Computed properties of Rb2KNa3F6 (C2)

Rb2KNa3F6 was modelled from RbNa2F3 (Immm; itself a constructed crystal) by replacing 25% of the Na by K in an ordered pattern.

Structure relaxed by r2SCAN in our DFT code. Relaxed separately: the hybrid HSE06 (our DFT code) and PBEsol (our DFT code).

Computing times, on virtual CPUs of a shared AMD EPYC server
Method | k-points | One run
r2SCAN (our DFT code) | 5×5×5 | 1.7 min on 1 CPU
PBEsol (our DFT code) | 5×5×5 | 50 s on 1 CPU
r2SCAN+D3(BJ) (our DFT code) | 5×5×5 | 55 s on 1 CPU
HSE06 (our DFT code) | 3×3×3 | 88 s on 1 CPU
One run is the wall time to compute the 12-atom cell from scratch, at fixed geometry with those k-points, plus any analysis of its bands, orbitals and charges, which differs between methods. Semilocal runs correct the energies, forces and stresses of HSE06 (our DFT code) for a coarse k-mesh, and a single run's time leaves them out.

The HSE06 k-mesh is coarse, which can put its gap about 0.05 eV off.

data_Rb2KNa3F6
_symmetry_space_group_name_H-M 'C2'
_symmetry_Int_Tables_number 5
_cell_length_a 5.914
_cell_length_b 12.202
_cell_length_c 5.928
_cell_angle_alpha 90
_cell_angle_beta 104.37
_cell_angle_gamma 90
loop_
_atom_site_label
_atom_site_fract_x
_atom_site_fract_y
_atom_site_fract_z
F1 0 0.0186 0.5
F2 0 0.4958 0
F3 0.2408 0.1864 0.2356
F4 0.263 0.8001 0.2337
K1 0 0.8195 0.5
Na1 0 0.3077 0
Na2 0 0.6824 0
Na3 0 0.1939 0.5
Rb1 0 0.0034 0
Rb2 0 0.5057 0.5

Rb has 8 F at 2.82 to 3.11 Å; K has 5 F at 2.43 to 2.50 Å; Na has 5 F at 2.14 to 2.37 Å.

Property | r2SCAN | HSE06 | PBEsol
Band gap (eV) | 6.25 | 7.43 | 5.44
Formation energy (eV/atom) | −2.859 | −2.726 | −2.637
Volume per atom (Å³) | 17.27 | 17.84 | 17.33
Mean static permittivity | 9.7 | n/a | n/a
Harmonic-mean electron mass (m_e) | 0.549 | 0.546 | 0.533
Long-wavelength refractive index | 1.39 | n/a | 1.42

In r2SCAN the gap is direct in this ordered cell; the valence edge is mainly F p; the conduction edge is mainly Rb s and Na s. Local-orbital LDA in the program CP2K disagrees on the volume per atom, giving 15.88 Å³.

At 0 K, r2SCAN finds no imaginary vibration at the zone centre, though PBEsol finds it unstable against strain.